Relaxed surfaces of AcTa3O9 (Pnma)

Miller indices refer to the conventional cell with roughly a = 6.7 Å, b = 7.7 Å, c = 12.5 Å. A slab's termination, or an adsorbate's site, needn't be the most stable one. Unless it was free, the lattice is the bulk crystal's, which may come from another functional.

A (001) slab (8 Ac, 72 O and 24 Ta atoms), relaxed in r2SCAN with the first 44 atoms held:
104
Lattice="7.7238 0 0 0 13.4506 0 0 0 28.2894" pbc="T T F"
O 1.931 0.409 11.992
Ac 1.931 3.082 12.031
O 1.931 7.135 11.992
Ac 1.931 9.807 12.031
Ta 0 0 12.19
Ta 3.862 0 12.19
Ta 0 6.725 12.19
Ta 3.862 6.725 12.19
Ac 5.793 3.644 12.349
Ac 5.793 10.369 12.349
O 5.793 6.316 12.389
O 5.793 13.041 12.389
O 4.086 1.84 12.796
O 7.5 1.84 12.796
O 4.086 8.565 12.796
O 7.5 8.565 12.796
O 0.206 6.472 14.145
O 3.656 6.472 14.145
O 0.206 13.198 14.145
O 3.656 13.198 14.145
O 3.892 3.89 14.227
O 7.693 3.89 14.227
O 3.892 10.615 14.227
O 7.693 10.615 14.227
O 1.931 1.95 14.532
O 1.931 8.676 14.532
Ta 0.014 1.803 14.936
Ta 3.848 1.803 14.936
O 5.793 1.926 14.852
Ta 0.014 8.528 14.936
Ta 3.848 8.528 14.936
O 5.793 8.652 14.852
Ta 0.014 5.165 15.689
Ta 3.848 5.165 15.689
Ta 0.014 11.891 15.689
Ta 3.848 11.891 15.689
O 5.793 5.289 15.773
O 5.793 12.014 15.773
O 1.931 5.313 16.093
O 1.931 12.038 16.093
O 3.892 0.527 16.398
O 7.693 0.527 16.398
O 3.892 7.253 16.398
O 7.693 7.253 16.398
O 3.894 9.941 7.783
O 7.691 9.941 7.783
O 3.89 6.226 7.956
O 7.695 6.226 7.956
O 5.793 1.374 8.119
O 3.891 12.836 8.232
O 7.694 12.836 8.232
O 5.793 8.138 8.378
O 1.931 1.322 8.453
O 1.931 8.08 8.482
Ta 3.909 1.273 8.661
Ta 7.676 1.273 8.661
O 0.006 3.247 8.673
O 3.856 3.247 8.673
Ta 3.879 8.156 8.68
Ta 7.707 8.156 8.68
Ta 0 11.172 9.171
Ta 3.862 11.172 9.171
Ta 3.87 5.019 9.355
Ta 7.716 5.019 9.355
O 1.931 11.228 9.48
O 1.931 4.894 9.634
O 5.793 11.251 9.71
O 5.793 4.735 9.856
O 0.055 9.39 10.229
O 3.806 9.39 10.229
O 4.081 6.952 10.286
O 7.505 6.952 10.286
O 4.113 1.031 10.465
O 7.473 1.031 10.465
O 0.183 11.714 11.405
O 3.679 11.714 11.405
O 0.193 4.803 11.56
O 3.669 4.803 11.56
O 0.024 3.096 16.465
O 3.837 3.096 16.465
O 0.155 9.839 16.533
O 3.707 9.839 16.533
O 4.011 5.194 17.733
O 7.575 5.194 17.733
O 3.999 11.945 17.896
O 7.587 11.945 17.896
Ac 5.793 0.426 18.112
Ac 5.793 6.874 18.061
Ac 1.931 0.306 18.193
O 1.931 3.058 18.253
Ta 0.061 10.009 18.407
Ta 3.801 10.009 18.407
O 5.793 3.081 18.542
Ta 0.021 3.316 18.659
Ta 3.841 3.316 18.659
O 5.793 9.96 18.734
Ac 1.931 6.122 18.808
O 1.931 10.437 18.939
O 0.189 8.239 18.975
O 3.673 8.239 18.975
O 0.036 1.423 19.192
O 3.826 1.423 19.192
O 0.376 4.446 20.036
O 3.485 4.446 20.036

A (010) slab (8 Ac, 72 O and 24 Ta atoms), relaxed in r2SCAN:
104
Lattice="6.7253 0 0 0 12.4894 0 0 0 31.2476" pbc="T T F"
O 5.555 3.841 7.801
O 2.827 5.788 7.911
Ac 0.427 5.9 7.88
O 1.114 8.36 7.902
O 3.664 2.279 9.01
O 3.825 8.158 9.219
O 1.476 0.861 9.381
O 0.043 10.563 9.384
Ta 5.129 3.522 9.522
O 0.672 3.907 9.536
O 5.331 5.69 9.56
Ta 3.428 6.297 9.564
Ta 1.338 8.951 9.6
O 2.775 10.278 9.827
Ta 2.071 2.709 9.929
Ta 4.821 9.76 9.944
O 4.762 11.789 9.863
Ta 6.581 0.047 10.032
O 1.561 6.842 10.022
O 5.841 1.756 10.149
O 6.179 8.36 10.135
O 3.27 4.337 10.158
O 2.148 2.227 11.725
O 5.44 3.907 11.711
Ac 6.481 6.401 11.746
O 3.828 6.56 11.688
Ac 3.036 12.122 11.694
O 0.407 12.215 11.742
O 1.494 8.951 11.758
O 4.677 9.86 11.759
O 6.572 1.958 13.448
O 3.129 4.312 13.381
O 4.919 11.899 13.431
Ta 5.242 3.53 13.534
Ta 3.397 6.266 13.482
O 1.544 6.856 13.465
O 6.206 8.32 13.622
Ta 1.579 8.999 13.606
O 0.582 4.204 13.742
O 2.876 10.473 13.681
O 3.963 2.082 13.763
Ta 1.879 2.738 13.751
Ta 4.93 9.766 13.809
Ta 0.004 0.029 13.872
O 1.882 0.573 13.858
O 5.218 5.641 13.889
O 3.627 8.207 13.902
O 0.291 10.565 13.916
Ac 3.652 0.199 15.631
O 1.994 2.629 15.611
O 5.357 3.615 15.637
Ac 0.289 6.046 15.616
O 2.963 6.003 15.577
O 1.431 8.572 15.614
O 4.793 10.163 15.634
O 6.326 0.242 15.671
O 3.653 8.169 17.332
O 0.264 10.527 17.346
O 1.855 0.604 17.359
O 5.245 5.672 17.389
Ta 3.367 6.215 17.376
Ta 1.567 8.968 17.439
O 3.945 2.041 17.505
Ta 5.242 3.507 17.496
O 0.601 4.163 17.485
O 6.238 8.261 17.567
Ta 4.942 9.735 17.642
O 2.844 10.414 17.625
Ta 1.879 2.714 17.713
O 3.209 4.286 17.799
O 1.557 6.836 17.816
O 4.907 11.879 17.783
Ta 0.035 12.468 17.765
O 6.491 1.933 17.867
O 2.077 2.338 19.536
O 5.51 4.018 19.523
O 3.769 6.519 19.505
O 1.314 8.874 19.489
O 4.857 9.783 19.489
Ac 3.118 12.333 19.502
Ac 6.398 6.612 19.553
O 0.466 12.174 19.56
O 6.632 1.907 21.089
O 2.479 4.489 21.099
O 2.816 10.374 21.113
Ta 3.218 6.197 21.216
O 4.923 11.892 21.226
Ta 5.433 3.535 21.319
Ta 1.459 8.974 21.303
O 1.399 6.945 21.385
O 6.138 8.456 21.42
Ta 4.701 9.783 21.647
O 1.968 0.555 21.688
O 4.035 2.338 21.712
Ta 1.766 2.723 21.725
Ta 0.066 12.437 21.683
O 4.839 5.384 21.866
O 3.405 8.171 21.864
O 0.463 10.576 22.028
O 0.302 3.965 22.237
O 6.189 0.457 23.337
O 4.476 10.374 23.346
Ac 3.79 0.345 23.368
O 2.192 2.404 23.447

A (101) slab (8 Ac, 72 O and 24 Ta atoms), relaxed in r2SCAN with the first 44 atoms held:
104
Lattice="7.7238 0 0 0 14.1851 0 0 0 27.445" pbc="T T F"
O 0.03 7.359 11.692
O 3.832 7.359 11.692
Ac 5.793 2.303 11.871
Ac 5.793 9.675 12.022
O 5.793 5.041 12.061
Ta 3.876 5.467 12.122
Ta 7.71 5.467 12.122
O 1.931 5.335 12.191
O 5.793 13.47 12.196
Ta 0.014 13.338 12.265
Ta 3.848 13.338 12.265
O 1.931 13.763 12.327
Ac 1.931 9.129 12.366
Ac 1.931 2.317 12.516
O 3.892 11.445 12.695
O 7.693 11.445 12.695
O 4.086 1.055 13.247
O 7.5 1.055 13.247
O 0.03 3.853 13.624
O 3.832 3.853 13.624
O 4.086 9.214 13.821
O 7.5 9.214 13.821
O 4.067 6.207 14.005
O 7.518 6.207 14.005
O 1.931 10.795 14.548
O 0.206 13.06 14.451
O 3.656 13.06 14.451
O 1.931 7.827 14.7
O 5.793 11.065 14.72
O 1.931 1.084 14.888
Ta 0.014 11.08 14.869
Ta 3.848 11.08 14.869
Ta 0 0.715 15.154
Ta 3.862 0.715 15.154
Ta 0 7.808 15.154
Ta 3.862 7.808 15.154
O 5.793 0.347 15.421
Ta 3.876 4.536 15.44
Ta 7.71 4.536 15.44
O 1.931 4.551 15.588
O 5.793 7.789 15.609
O 5.793 4.821 15.761
O 4.067 2.556 15.858
O 7.518 2.556 15.858
O 4.002 12.552 7.953
O 7.584 12.552 7.953
O 3.965 9.171 8.209
O 7.621 9.171 8.209
O 1.931 4.179 8.602
O 0.059 2.093 8.669
O 3.802 2.093 8.669
O 1.931 0.109 8.752
O 5.793 0.224 8.897
O 5.793 3.988 8.851
Ta 0.001 10.996 9.018
O 1.931 10.958 9.001
Ta 3.861 10.996 9.018
Ta 0.011 0.03 9.089
Ta 3.85 0.03 9.089
Ta 0.048 3.896 9.116
Ta 3.814 3.896 9.116
O 5.793 10.917 9.533
Ta 0.002 7.892 9.639
Ta 3.86 7.892 9.639
O 3.933 5.858 9.683
O 7.653 5.858 9.683
O 1.931 7.747 9.672
O 5.793 7.943 9.929
O 0.137 12.602 10.391
O 3.724 12.602 10.391
O 0.178 9.619 10.635
O 3.684 9.619 10.635
O 3.874 0.772 10.889
O 7.712 0.772 10.889
O 0.159 3.64 11.001
O 3.703 3.64 11.001
O 0.212 9.366 16.307
O 3.65 9.366 16.307
O 0.25 6.371 16.533
O 3.612 6.371 16.533
O 4 11.791 16.643
O 7.586 11.791 16.643
O 0.318 0.333 17.089
O 3.544 0.333 17.089
O 1.931 2.611 17.774
O 3.984 4.148 17.945
O 7.602 4.148 17.945
O 5.793 10.101 17.901
Ac 5.793 13.204 17.869
O 5.793 1.773 18.044
Ta 0.012 2.18 18.025
Ta 3.85 2.18 18.025
Ac 5.793 7.501 18.109
Ac 1.931 5.332 18.153
Ta 0.034 10.34 18.182
Ta 3.828 10.34 18.182
O 1.931 10.697 18.191
Ac 1.931 13.453 18.875
O 3.878 8.622 18.98
O 7.708 8.622 18.98
O 4.058 11.911 19.239
O 7.527 11.911 19.239
O 0.375 1.244 19.547
O 3.487 1.244 19.547

A (100) slab (8 Ac, 72 O and 24 Ta atoms), relaxed in r2SCAN with the first 40 atoms held:
104
Lattice="7.7238 0 0 0 12.4894 0 0 0 29.379" pbc="T T F"
O 1.931 2.342 12.394
O 5.793 2.662 12.418
O 4.086 0.606 12.504
O 7.5 0.606 12.504
Ta 0.014 2.746 12.542
Ta 3.848 2.746 12.542
O 0.224 6.85 12.822
O 3.638 6.85 12.822
Ta 3.876 8.991 12.784
Ta 7.71 8.991 12.784
O 5.793 8.587 12.932
O 1.931 8.907 12.908
O 3.892 4.208 13.817
O 7.693 4.208 13.817
O 1.931 12.291 13.935
Ac 5.793 6.086 14.064
O 4.067 10.535 14.091
O 7.518 10.535 14.091
Ta 0 0 14.344
Ta 3.862 0 14.344
O 0.206 1.954 14.597
O 3.656 1.954 14.597
Ac 1.931 6.404 14.625
O 5.793 0.198 14.754
O 0.03 8.281 14.872
O 3.832 8.281 14.872
O 5.793 3.583 15.781
O 1.931 3.903 15.757
Ta 0.014 3.499 15.904
Ta 3.848 3.499 15.904
O 4.086 5.639 15.867
O 7.5 5.639 15.867
Ta 3.876 9.744 16.147
Ta 7.71 9.744 16.147
O 0.224 11.884 16.185
O 3.638 11.884 16.185
O 1.931 9.827 16.271
O 5.793 10.147 16.295
O 3.892 2.037 17.18
O 7.693 2.037 17.18
O 0.131 9.001 7.91
O 3.731 9.001 7.91
Ac 1.931 7.545 8.205
O 1.931 3.482 8.793
O 5.793 3.466 8.903
O 3.882 5.593 9.081
O 7.703 5.593 9.081
O 0.241 11.849 9.303
O 3.621 11.849 9.303
Ta 0.025 3.664 9.393
Ta 3.837 3.664 9.393
Ta 3.87 10.014 9.472
Ta 7.716 10.014 9.472
O 5.793 10.285 9.6
O 1.931 9.57 9.762
O 3.904 2.059 10.396
O 7.681 2.059 10.396
Ac 5.793 0.194 10.645
O 1.931 6.546 10.617
O 4.141 8.202 10.616
O 7.444 8.202 10.616
Ta 3.89 6.397 10.962
Ta 7.696 6.397 10.962
O 0.229 4.311 11.201
O 3.633 4.311 11.201
Ac 1.931 12.362 11.216
O 5.793 5.995 11.287
O 0.039 10.484 11.547
O 3.823 10.484 11.547
O 1.931 6.465 17.327
O 4.09 8.18 17.372
O 7.496 8.18 17.372
Ac 5.793 0.214 17.479
Ta 0.034 6.233 17.821
Ta 3.828 6.233 17.821
Ac 1.931 0.126 17.859
O 0.209 4.295 17.889
O 3.652 4.295 17.889
O 3.888 10.468 18.108
O 7.697 10.468 18.108
O 5.793 6.033 18.193
O 5.793 2.397 19.098
O 1.931 2.424 19.229
O 3.985 0.274 19.267
O 7.6 0.274 19.267
Ta 0.005 9.113 19.41
Ta 3.857 9.113 19.41
Ta 3.897 2.826 19.484
Ta 7.689 2.826 19.484
O 1.931 8.995 19.492
O 0.151 7.008 19.603
O 3.711 7.008 19.603
O 5.793 8.652 19.803
O 4.193 4.348 20.405
O 7.392 4.348 20.405
Ac 5.793 6.136 20.693
O 3.908 10.421 20.783
O 7.678 10.421 20.783
Ta 3.899 12.429 21.072
Ta 7.686 12.429 21.072
O 0.018 1.848 21.203
O 3.844 1.848 21.203
O 1.931 12.299 21.404
O 5.793 12.328 21.641
